Relaxed structures from a DFT study of these cases:
- an O vacancy near the interface of amorphous Al2O3 on amorphous InGaZnO4
- an O vacancy with added 2 H near the interface of amorphous Al2O3 on amorphous InGaZnO4

They can include metastable forms and reference structures, such as a clean host or a free molecule. Learned potentials proposed many of the starting structures, and made any amorphous part.

A periodic cell (Al52Ga20H2In20O157Zn20, charge +4), relaxed in r2SCAN:
271
Lattice="11 0 0 0 11 0 0 0 25.6374" pbc="T T T"
Ga 8.339 3.716 0.296
O 7.597 9.465 0.259
O 0.298 9.901 0.259
In 2.628 3.943 0.522
O 5.692 7.178 0.626
Zn 6.974 0.238 0.714
Zn 3.584 0.519 0.7
O 9.01 5.306 1.031
Ga 5.741 5.303 1.059
In 10.982 6.124 1.126
In 3.609 7.504 1.136
In 9.438 9.071 1.061
O 5.896 3.239 1.168
O 1.434 7.704 1.153
O 3.89 5.362 1.418
O 9.131 2.651 1.625
Zn 0.032 2.903 1.649
O 3.136 2.172 1.692
O 3.332 9.863 1.728
O 0.449 0.969 1.77
Zn 1.459 9.62 1.854
O 0.961 4.497 2.193
O 5.837 0.277 2.413
Ga 5.755 2.12 2.543
O 9.658 7.507 2.532
O 8.79 10.589 2.506
O 6.438 5.628 2.85
Zn 8.447 5.796 2.847
Ga 10.362 0.333 3.08
O 4.344 7.752 3.169
Ga 2.859 2.036 3.482
Zn 8.854 2.913 3.501
O 0.363 9.72 3.495
In 4.263 9.935 3.594
O 7.132 2.158 3.796
O 1.105 6.753 3.788
O 4.603 2.74 3.879
Zn 4.954 4.775 3.854
Ga 1.363 4.907 3.98
Ga 10.72 7.949 3.977
In 7.394 10.972 4.141
O 9.342 4.606 4.227
O 1.637 3.04 4.36
Zn 2.918 7.166 4.377
In 6.061 7.419 4.372
O 2.911 0.459 4.465
O 10.08 1.456 4.52
O 3.22 5.227 4.615
O 5.977 9.525 4.686
Zn 1.499 10.079 5.029
O 7.944 7.046 5.081
O 2.996 8.898 5.23
Ga 5.84 2.546 5.41
O 6.151 4.378 5.473
Zn 0.153 2.912 5.638
O 8.657 10.078 5.625
O 10.722 8.174 5.789
O 0.849 4.885 5.943
In 8.245 5.104 5.888
O 6.874 1.14 6.008
O 5.087 6.918 6.224
In 2.802 4.077 6.394
In 9.781 0.505 6.526
O 4.221 2.373 6.493
Zn 2.852 0.907 6.58
Zn 0.322 6.542 6.716
In 8.74 8.273 6.706
O 0.823 10.744 6.743
In 3.951 8.406 7.036
O 1.587 2.444 7.147
O 9.832 2.552 7.101
Zn 5.623 5.377 7.333
O 9.419 6.307 7.365
O 4.237 10.552 7.455
In 6.452 10.86 7.523
O 1.853 7.674 7.635
O 7.423 4.425 7.71
Ga 0.847 9.245 7.831
O 7.071 8.927 7.954
O 4.016 4.458 8.104
O 8.539 0.433 8.338
Ga 4.389 2.63 8.404
In 8.024 2.55 8.368
O 6.036 1.779 8.53
O 10.162 8.936 8.515
In 0.257 2.991 8.715
Zn 8.494 5.552 8.944
O 4.327 8.485 9.162
O 5.991 6.037 9.282
O 1.996 9.792 9.307
O 3.256 1.382 9.378
Ga 3.911 10.373 9.352
O 9.427 3.863 9.525
Zn 2.306 7.648 9.597
In 6.371 8.049 9.682
O 1.67 3.839 9.959
Zn 1.556 0.445 10.062
Ga 10.019 7.931 10.076
O 10.876 1.361 10.159
O 8.365 7.051 10.23
Ga 4.764 5.178 10.329
In 9.151 0.152 10.351
O 4.726 3.287 10.412
O 0.54 6.976 10.407
Zn 5.876 1.612 10.546
O 5.369 10.761 10.473
O 7.793 1.759 10.603
O 3.266 6.349 10.683
Ga 2.945 2.844 10.942
O 9.758 9.4 11.27
In 8.97 3.193 11.465
In 1.307 5.315 11.48
O 2.045 1.368 11.774
O 3.393 9.218 11.847
Ga 4.267 7.47 11.904
O 5.994 8.283 11.9
Zn 7.432 6.382 11.971
O 5.4 5.748 12.064
O 10.869 3.622 12.196
Ga 0.324 1.808 12.257
O 2.832 4.048 12.379
Zn 4.978 10.373 12.371
O 8.016 4.635 12.483
O 9.65 1.185 12.63
Ga 9.811 8.872 13.048
O 4.29 1.144 13.151
O 8.316 7.724 13.236
Ga 2.248 8.974 13.262
Zn 4.003 5.13 13.37
O 0.532 8.165 13.403
O 0.683 5.542 13.52
O 3.333 7.139 13.458
Ga 2.542 1.164 13.744
Ga 6.7 8.42 13.77
O 1.512 10.616 13.795
H 4.832 1.346 13.968
O 6.23 10.17 13.98
O 1.076 2.367 14.056
Al 0.213 3.959 14.052
Al 8.006 4.112 14.133
O 7.489 2.421 14.165
O 9.55 9.931 14.502
H 6.66 2.142 14.646
Al 0.639 6.864 14.623
In 9.23 1.035 14.74
O 9.595 3.77 14.776
O 7.431 5.497 15.038
O 3.094 9.091 15.021
O 5.746 7.571 15.216
O 4.197 5.584 15.313
Al 3.678 7.425 15.302
O 5.434 1.501 15.449
O 10.194 7.151 15.58
Al 1.946 10.274 15.632
Al 6.18 10.932 15.605
O 2.433 0.948 15.721
O 2.011 6.655 15.672
O 3.131 3.314 15.784
O 0.775 4.155 15.909
Al 5.856 5.715 15.906
Al 9.843 8.933 15.948
Al 1.437 2.402 16.013
Al 2.505 4.956 16.072
Al 8.606 6.465 16.125
O 7.853 0.211 16.177
O 10.608 1.808 16.268
O 8.21 8.259 16.297
O 0.453 9.621 16.375
Al 4.634 2.685 16.478
Al 9.872 3.47 16.636
O 5.809 4.059 16.749
O 5.523 9.74 16.741
Al 6.56 8.266 16.931
O 8.968 5.031 17.134
O 8.173 2.689 17.194
O 6.768 6.416 17.325
O 3.959 7.633 17.253
O 2.731 10.255 17.538
Al 7.357 4.174 17.622
Al 7.938 1.037 17.754
O 2.559 5.134 17.831
Al 4.175 9.307 17.805
O 1.586 2.416 17.932
O 4.273 1.888 18.002
Al 0.963 9.542 18.1
Al 2.777 6.813 18.339
Al 2.684 1.001 18.355
O 10.427 3.435 18.439
O 1.438 7.915 18.519
O 6.514 0.492 18.635
O 10.249 9.053 18.637
O 9.394 0.737 18.717
Al 10.934 1.716 18.726
Al 1.215 4.24 18.664
O 6.804 8.492 18.695
O 0.947 0.158 18.867
O 0.175 5.685 18.86
Al 7.259 6.771 19.131
Al 9.506 4.993 19.212
O 7.535 4.664 19.299
O 8.999 6.774 19.253
Al 10.751 7.383 19.273
Al 5.173 1.453 19.526
O 4.556 9.307 19.583
Al 9.508 10.252 19.704
Al 6.406 9.925 19.805
O 3.505 6.681 19.94
O 3.369 0.817 19.998
O 1.952 4.165 20.328
O 5.998 6.334 20.296
O 0.525 1.887 20.452
O 6.044 2.751 20.462
O 8.015 10.16 20.527
Al 4.89 7.703 20.736
Al 1.02 0.152 20.783
Al 6.199 4.574 20.789
O 2.072 9.696 20.85
O 5.611 0.289 20.893
O 9.826 4.659 20.932
O 0.143 7.421 20.996
Al 3.79 10.343 21.029
Al 3.003 5.421 21.067
O 10.466 10.379 21.127
O 6.242 8.731 21.416
Al 1.358 2.964 21.516
O 4.432 4.524 21.629
Al 6.65 1.614 21.846
Al 0.099 5.746 21.836
Al 1.682 8.134 21.786
O 3.672 8.281 21.988
O 1.883 6.252 22.148
Al 7.612 9.582 22.155
O 8.309 2.312 22.258
O 7.233 4.835 22.286
Al 8.911 4.165 22.395
O 2.74 2.434 22.535
O 1.05 0.449 22.567
O 0.496 3.969 22.642
O 3.907 10.904 22.802
Al 4.191 3.349 22.939
Al 10.632 10.219 22.914
O 7.024 0.076 23.023
O 9.089 9.05 23.005
O 5.647 2.359 23.145
O 9.815 5.911 23.087
Al 2.519 0.835 23.348
O 0.801 8.827 23.285
O 5.062 6.438 23.527
Al 4.19 7.912 23.637
Al 6.612 5.749 23.69
Al 9.313 7.433 23.777
Al 5.394 10.83 23.781
Al 8.754 1.702 23.883
O 10.042 0.512 24.212
O 9.37 3.513 24.201
O 7.612 7.146 24.207
O 5.418 9.114 24.241
Al 0.155 3.915 24.341
O 4.105 3.475 24.706
O 2.888 8.055 24.797
O 2.185 0.505 25.005
Al 5.764 2.647 25.028
Al 1.095 8.384 25.025
O 6.721 4.593 25.075
O 7.55 1.944 25.194
O 1.062 5.135 25.21
O 10.312 7.647 25.238
Al 6.596 8.212 25.208
O 5.244 0.802 25.278
O 0.639 2.566 25.367
Al 0.479 0.737 25.528

A periodic cell (Al52Ga20H2In20O157Zn20, charge +4), relaxed in r2SCAN:
271
Lattice="11 0 0 0 11 0 0 0 25.6374" pbc="T T T"
O 7.573 9.463 0.246
O 0.28 9.898 0.243
Ga 8.318 3.716 0.285
In 2.608 3.941 0.517
O 5.674 7.184 0.647
Zn 6.942 0.233 0.68
Zn 3.56 0.513 0.691
O 8.981 5.303 1.04
In 9.416 9.066 1.041
Ga 5.721 5.305 1.056
In 10.95 6.12 1.108
In 3.58 7.501 1.149
O 1.4 7.701 1.15
O 5.868 3.235 1.159
O 3.87 5.361 1.407
O 9.125 2.648 1.601
Zn 0.027 2.896 1.632
O 0.448 0.963 1.746
O 3.11 2.163 1.684
O 3.328 9.859 1.731
Zn 1.453 9.624 1.834
O 0.94 4.502 2.186
O 5.841 0.273 2.402
Ga 5.767 2.116 2.535
O 9.645 7.502 2.526
O 8.803 10.58 2.482
O 6.425 5.617 2.856
Zn 8.437 5.794 2.865
Ga 10.374 0.318 3.06
O 4.308 7.749 3.187
Ga 2.855 2.006 3.474
Zn 8.855 2.921 3.474
O 0.384 9.72 3.495
In 4.258 9.925 3.606
O 7.142 2.171 3.782
O 1.133 6.78 3.792
O 4.599 2.726 3.867
Zn 4.973 4.746 3.857
Ga 1.399 4.933 3.945
Ga 10.724 7.954 3.947
In 7.389 10.943 4.096
O 9.343 4.597 4.247
O 1.676 3.064 4.356
In 6.027 7.39 4.386
O 2.894 0.43 4.461
O 10.113 1.474 4.473
Zn 2.927 7.182 4.454
O 3.249 5.243 4.593
O 5.993 9.48 4.647
O 7.915 7.005 5.091
Zn 1.502 9.998 5.064
O 3.04 8.891 5.336
Ga 5.827 2.508 5.393
O 6.15 4.342 5.512
O 8.716 10.067 5.54
Zn 0.123 2.984 5.581
O 10.713 8.177 5.761
O 6.76 1.022 5.905
O 0.872 4.912 5.913
In 8.249 5.077 5.917
In 2.82 4.023 6.314
O 5.102 6.943 6.298
In 9.837 0.519 6.437
O 4.222 2.296 6.484
Zn 2.808 0.884 6.608
Zn 0.295 6.556 6.647
In 8.72 8.283 6.649
O 0.868 10.717 6.769
O 9.827 2.576 7.034
O 1.572 2.446 7.082
In 3.993 8.412 7.166
Zn 5.64 5.357 7.358
O 9.437 6.36 7.388
In 6.451 10.869 7.523
O 4.274 10.505 7.582
O 1.864 7.695 7.691
O 7.488 4.425 7.759
O 3.993 4.454 8.003
O 7.114 8.936 7.996
Ga 0.943 9.334 8.017
O 8.519 0.422 8.147
In 8.132 2.553 8.417
Ga 4.449 2.664 8.364
O 6.108 1.823 8.505
In 0.315 2.963 8.667
O 10.223 9.046 8.659
Zn 8.635 5.492 8.981
O 3.247 1.501 9.339
O 5.992 6.042 9.255
Zn 2.24 6.984 9.404
O 4.378 8.512 9.446
O 2.048 9.928 9.393
Ga 3.91 10.425 9.479
O 9.557 3.82 9.571
In 6.485 7.994 9.727
O 10.874 1.273 9.884
O 1.72 3.93 9.93
In 9.3 10.936 10.016
Ga 10.066 7.883 10.126
Zn 1.575 0.538 10.235
O 8.424 6.998 10.252
O 4.788 3.328 10.386
O 0.509 6.785 10.357
O 7.992 1.597 10.547
Zn 6.059 1.705 10.521
Ga 4.987 5.193 10.496
O 5.314 10.952 10.595
Ga 2.979 2.852 10.79
O 3.376 6.306 10.771
O 9.769 9.355 11.287
In 9.312 2.865 11.529
In 1.121 5.146 11.542
Ga 4.051 7.943 11.552
O 5.876 8.295 11.827
O 2.199 1.483 11.859
O 3.279 9.633 11.899
Zn 7.637 6.214 12.033
O 5.736 5.539 12.147
O 0.072 3.491 12.342
O 8.354 4.497 12.387
O 3.021 4.055 12.465
Zn 4.921 10.675 12.471
O 9.924 1.074 12.748
Ga 0.721 1.186 12.972
Ga 9.74 8.903 13.078
O 4.62 1.689 13.206
Zn 4.124 5.551 13.19
O 8.237 7.748 13.197
H 5.5 2.133 13.294
O 3.443 7.416 13.311
O 0.531 8.245 13.342
Ga 2.196 9.18 13.323
O 0.724 5.553 13.55
Ga 6.553 8.396 13.625
Ga 3.074 2.703 13.714
O 1.408 10.774 13.95
O 7.453 2.339 13.969
Al 7.992 3.996 14.016
O 6.134 10.182 13.973
Al 0.176 3.974 14.114
O 1.275 2.441 14.252
Al 0.662 6.946 14.557
O 9.451 9.917 14.551
In 8.971 1.032 14.671
H 4.941 1.371 14.697
O 9.56 3.854 14.851
O 7.398 5.457 14.918
O 3.068 9.236 15.03
O 4.163 5.688 15.203
O 5.741 7.594 15.168
Al 3.687 7.551 15.261
O 3.348 3.346 15.484
O 10.198 7.162 15.48
O 5.202 1.285 15.65
O 2.035 6.747 15.588
Al 6.174 10.81 15.647
Al 1.914 10.412 15.704
Al 5.831 5.74 15.796
O 0.899 4.189 15.884
Al 2.537 5.026 15.966
Al 8.637 6.407 15.95
Al 9.825 8.924 15.988
Al 1.179 2.383 16.142
O 7.783 0.188 16.238
O 10.431 1.853 16.219
O 2.244 1.016 16.304
O 8.219 8.159 16.327
O 0.438 9.613 16.383
Al 4.642 2.735 16.543
Al 9.6 3.414 16.684
O 5.744 4.103 16.672
O 5.522 9.65 16.771
Al 6.571 8.19 16.954
O 8.862 5.058 17.103
O 7.956 2.715 17.218
O 3.942 7.618 17.224
O 6.641 6.36 17.326
Al 7.235 4.295 17.614
O 2.712 10.127 17.633
O 2.59 5.131 17.743
Al 7.837 1.054 17.797
Al 4.176 9.254 17.844
O 1.447 2.554 18.021
O 4.192 2.048 18.054
Al 0.96 9.524 18.113
Al 2.591 1.012 18.191
Al 2.765 6.807 18.305
O 10.206 3.409 18.441
O 1.383 7.86 18.492
O 6.392 0.485 18.626
Al 1.23 4.28 18.629
O 10.216 9.041 18.623
O 9.309 0.752 18.733
O 6.796 8.466 18.715
O 0.876 0.196 18.826
Al 10.836 1.762 18.814
O 0.126 5.646 18.811
Al 9.458 4.966 19.224
Al 7.228 6.746 19.157
O 7.464 4.691 19.31
O 8.97 6.748 19.282
Al 10.715 7.356 19.252
Al 5.072 1.474 19.539
O 4.547 9.277 19.611
Al 9.468 10.242 19.685
Al 6.362 9.919 19.816
O 3.3 0.797 19.909
O 3.472 6.68 19.919
O 1.927 4.195 20.312
O 5.959 6.341 20.33
O 0.463 1.893 20.497
O 5.992 2.754 20.468
O 7.974 10.18 20.521
Al 1.001 0.149 20.747
Al 6.15 4.578 20.803
Al 4.859 7.708 20.752
O 2.041 9.677 20.808
O 5.546 0.299 20.896
O 9.8 4.644 20.94
O 0.125 7.395 20.973
Al 3.746 10.365 20.987
Al 2.974 5.441 21.068
O 10.443 10.37 21.098
O 6.215 8.737 21.435
Al 1.343 2.985 21.499
O 4.393 4.535 21.639
Al 6.608 1.615 21.838
Al 0.073 5.74 21.839
Al 1.656 8.122 21.77
O 3.628 8.249 21.995
O 8.271 2.311 22.25
O 1.855 6.252 22.157
Al 7.589 9.589 22.151
O 7.198 4.833 22.291
Al 8.872 4.161 22.394
O 1.037 0.414 22.544
O 2.717 2.423 22.511
O 0.494 3.982 22.639
O 3.87 10.888 22.779
Al 4.157 3.349 22.938
Al 10.615 10.212 22.887
O 6.991 0.079 23.016
O 9.067 9.051 22.99
O 5.614 2.363 23.142
O 9.784 5.91 23.085
Al 2.491 0.825 23.33
O 0.772 8.811 23.269
O 5.032 6.431 23.559
Al 4.153 7.903 23.643
Al 6.586 5.75 23.694
Al 9.284 7.435 23.765
Al 5.356 10.818 23.76
Al 8.726 1.695 23.869
O 10.023 0.51 24.19
O 9.349 3.508 24.189
O 7.585 7.15 24.203
O 5.381 9.11 24.243
Al 0.134 3.912 24.331
O 4.074 3.469 24.703
O 2.859 8.056 24.806
O 2.166 0.501 24.988
Al 5.734 2.64 25.021
Al 1.069 8.379 25.013
O 6.704 4.597 25.078
O 7.524 1.941 25.183
O 1.036 5.13 25.206
O 10.283 7.645 25.227
Al 6.563 8.21 25.206
O 5.214 0.795 25.26
O 0.623 2.561 25.35
Al 0.459 0.731 25.507

A periodic cell (Al52Ga20H2In20O157Zn20, charge +4), relaxed in r2SCAN:
271
Lattice="11 0 0 0 11 0 0 0 25.6374" pbc="T T T"
O 7.566 9.488 0.238
O 0.278 9.928 0.244
Ga 8.287 3.698 0.332
In 2.579 3.948 0.523
Zn 6.918 0.261 0.612
O 5.638 7.203 0.575
Zn 3.567 0.521 0.681
Ga 5.71 5.33 1.035
O 8.996 5.293 1.006
In 9.417 9.068 1.004
In 10.96 6.141 1.111
In 3.575 7.515 1.108
O 1.405 7.722 1.143
O 5.938 3.232 1.191
O 3.866 5.369 1.4
O 0.451 1.005 1.745
O 3.182 2.18 1.685
O 9.073 2.639 1.673
Zn 10.969 2.935 1.676
O 3.299 9.869 1.702
Zn 1.43 9.627 1.844
O 0.954 4.523 2.137
O 5.8 0.25 2.318
Ga 5.693 2.091 2.545
O 9.626 7.524 2.49
O 8.822 10.544 2.451
O 6.423 5.678 2.79
Zn 8.432 5.79 2.819
Ga 10.369 0.34 3.026
O 4.323 7.758 3.132
Ga 2.84 2.056 3.472
O 0.354 9.745 3.487
Zn 8.75 2.872 3.561
In 4.184 9.936 3.585
O 1.018 6.742 3.746
Zn 4.941 4.782 3.808
O 7.06 1.98 3.853
O 4.582 2.752 3.888
Ga 10.677 7.98 3.943
In 7.365 10.854 3.923
Ga 1.326 4.897 3.951
O 1.502 3.012 4.205
O 9.302 4.588 4.183
Zn 2.842 7.149 4.233
In 6.034 7.39 4.325
O 2.921 0.499 4.471
O 10.001 1.416 4.459
O 3.19 5.217 4.548
O 5.925 9.538 4.642
O 7.935 7.082 5.015
Zn 1.474 10.225 5.038
O 2.86 8.882 5.102
O 6.231 4.429 5.312
Ga 5.841 2.638 5.438
Zn 0.183 2.933 5.603
O 10.59 8.215 5.747
O 8.314 10.161 5.738
O 0.874 4.92 5.895
In 8.232 5.146 5.85
O 5.083 6.9 6.173
In 9.675 0.577 6.421
O 6.995 1.55 6.364
In 2.845 4.175 6.428
O 4.314 2.509 6.572
Zn 2.993 1.054 6.712
Zn 0.298 6.571 6.673
In 8.683 8.223 6.689
O 0.635 10.76 6.689
In 3.808 8.326 6.867
O 9.813 2.648 6.96
O 1.599 2.513 7.055
O 4.393 10.462 7.119
In 6.585 10.7 7.214
O 9.441 6.3 7.371
Zn 5.62 5.557 7.501
O 1.728 7.702 7.581
O 7.352 4.599 7.68
Ga 0.81 9.31 7.818
O 7.116 8.82 7.979
In 7.922 2.61 8.08
O 4.014 4.597 8.093
O 8.454 0.477 8.227
Ga 4.437 2.793 8.589
In 0.232 3.024 8.624
O 10.139 9.039 8.629
O 3.324 1.236 8.936
O 6.111 2.074 8.915
O 4.139 8.405 8.933
Zn 8.518 5.486 8.984
Ga 3.9 10.377 8.957
O 1.985 9.905 9.174
O 9.291 3.658 9.466
O 5.971 6.145 9.492
Zn 2.359 7.68 9.606
In 6.148 8.213 9.717
O 10.839 1.306 9.834
O 1.561 3.919 9.945
In 9.44 10.792 9.877
Zn 1.646 0.629 9.96
O 5.486 10.376 9.985
Ga 10.081 7.88 10.13
O 8.52 6.931 10.281
O 0.63 7.012 10.395
O 4.406 3.424 10.472
Ga 4.761 5.235 10.539
Zn 6.062 1.269 10.589
O 3.282 6.396 10.785
O 8.04 1.022 11.057
Ga 2.72 3.051 11.173
O 9.826 9.334 11.311
In 9.455 2.74 11.37
O 2.167 1.369 11.648
In 1.101 5.376 11.575
O 3.098 9.111 11.804
Zn 4.589 10.272 11.829
H 8.184 0.751 11.981
Zn 8.092 6.196 12.034
O 5.744 8.499 12.047
Ga 4.16 7.441 12.077
O 5.086 1.057 12.226
O 0.002 3.671 12.219
O 8.18 4.314 12.23
O 5.312 5.746 12.337
O 2.591 4.226 12.572
O 10.093 1.113 12.805
Ga 0.953 1.204 13.019
Ga 9.785 8.936 13.106
O 8.27 7.767 13.216
Ga 2.155 9.031 13.389
H 6.239 5.3 13.494
Zn 3.808 5.176 13.559
O 3.19 7.204 13.598
O 0.455 8.219 13.57
Ga 5.989 1.135 13.744
O 0.312 5.634 13.663
Ga 6.642 8.519 13.743
O 7.56 2.04 13.801
Al 7.935 3.76 13.861
O 1.519 10.718 13.932
Al 0.101 3.928 14.01
O 1.027 2.454 14.324
O 6.4 10.311 14.263
O 6.708 4.981 14.363
O 9.47 9.964 14.562
In 9.359 1.087 14.832
O 9.453 3.553 14.752
Al 0.491 6.909 14.796
O 3.057 9.167 15.113
O 5.852 7.567 15.2
O 4.1 5.686 15.435
Al 3.529 7.471 15.419
O 5.371 1.407 15.49
Al 1.971 10.445 15.689
O 3.088 3.397 15.83
Al 5.817 5.686 15.795
O 1.907 6.687 15.777
O 0.647 4.223 16.041
O 10.249 7.335 15.957
Al 6.285 10.938 15.979
Al 1.43 2.475 16.08
Al 9.831 9.12 16.077
Al 2.401 4.998 16.168
O 7.974 0.266 16.33
O 2.336 0.999 16.333
O 0.457 9.779 16.43
O 10.595 1.833 16.507
Al 4.587 2.726 16.46
Al 9.862 3.523 16.63
O 8.227 8.438 16.55
O 5.786 4.075 16.703
O 5.493 9.675 16.836
O 8.854 5.022 16.877
Al 8.88 6.778 16.943
Al 6.519 8.208 16.911
O 6.799 6.37 17.222
O 8.117 2.722 17.255
O 3.963 7.603 17.308
Al 7.324 4.223 17.557
O 2.75 10.134 17.704
Al 7.964 1.113 17.877
O 2.53 5.167 17.917
Al 4.181 9.247 17.917
O 4.306 1.958 17.993
O 1.558 2.583 18.077
Al 1.02 9.591 18.13
Al 2.655 1.04 18.195
Al 2.779 6.821 18.403
O 10.309 3.502 18.484
O 6.474 0.465 18.589
O 1.435 7.92 18.554
Al 10.914 1.775 18.656
Al 1.187 4.264 18.723
O 6.657 8.374 18.732
O 10.274 9.085 18.667
O 8.96 6.796 18.815
O 0.92 0.225 18.856
O 9.369 0.802 18.85
O 0.121 5.71 18.901
Al 7.146 6.68 19.116
O 7.538 4.761 19.245
Al 9.486 4.952 19.244
Al 10.813 7.427 19.259
Al 5.133 1.47 19.51
O 4.545 9.302 19.679
Al 9.509 10.276 19.72
Al 6.372 9.893 19.822
O 3.371 0.836 19.925
O 3.489 6.703 20.009
O 6.034 2.789 20.444
O 1.874 4.243 20.411
O 5.959 6.312 20.357
O 0.453 1.941 20.458
O 8 10.065 20.49
Al 0.966 0.22 20.751
Al 4.869 7.716 20.814
O 2.007 9.736 20.83
O 5.641 0.327 20.881
Al 6.113 4.573 20.864
O 9.715 4.793 20.962
O 0.056 7.451 21.003
Al 3.717 10.387 20.989
Al 2.951 5.461 21.134
O 10.43 10.416 21.152
Al 1.289 2.986 21.535
O 6.223 8.729 21.484
O 4.377 4.534 21.669
Al 6.635 1.648 21.828
Al 1.636 8.186 21.794
Al 0.05 5.787 21.862
O 3.605 8.327 22.009
O 1.815 6.314 22.183
Al 7.604 9.6 22.159
O 8.289 2.352 22.253
O 7.187 4.846 22.319
Al 8.878 4.202 22.439
O 1.02 0.493 22.554
O 2.677 2.479 22.562
O 0.38 3.986 22.637
O 3.874 10.954 22.755
Al 10.614 10.262 22.921
O 7.025 0.108 23.013
Al 4.146 3.35 22.962
O 9.069 9.078 23.025
O 5.615 2.376 23.131
O 9.775 5.932 23.129
Al 2.485 0.862 23.336
O 0.775 8.873 23.286
O 5.03 6.496 23.471
Al 4.151 7.965 23.638
Al 6.564 5.784 23.701
Al 5.365 10.877 23.726
Al 9.271 7.46 23.785
Al 8.727 1.726 23.871
O 10.021 0.547 24.215
O 9.322 3.529 24.229
O 7.572 7.175 24.21
O 5.373 9.171 24.235
Al 0.104 3.95 24.353
O 4.082 3.493 24.723
O 2.854 8.087 24.793
O 2.162 0.536 24.992
Al 5.736 2.676 25.03
Al 1.069 8.411 25.017
O 6.661 4.613 25.074
O 5.203 0.834 25.232
O 7.518 1.957 25.179
O 1.043 5.173 25.177
O 10.294 7.665 25.224
Al 6.55 8.255 25.186
O 0.612 2.607 25.377
Al 0.461 0.772 25.52
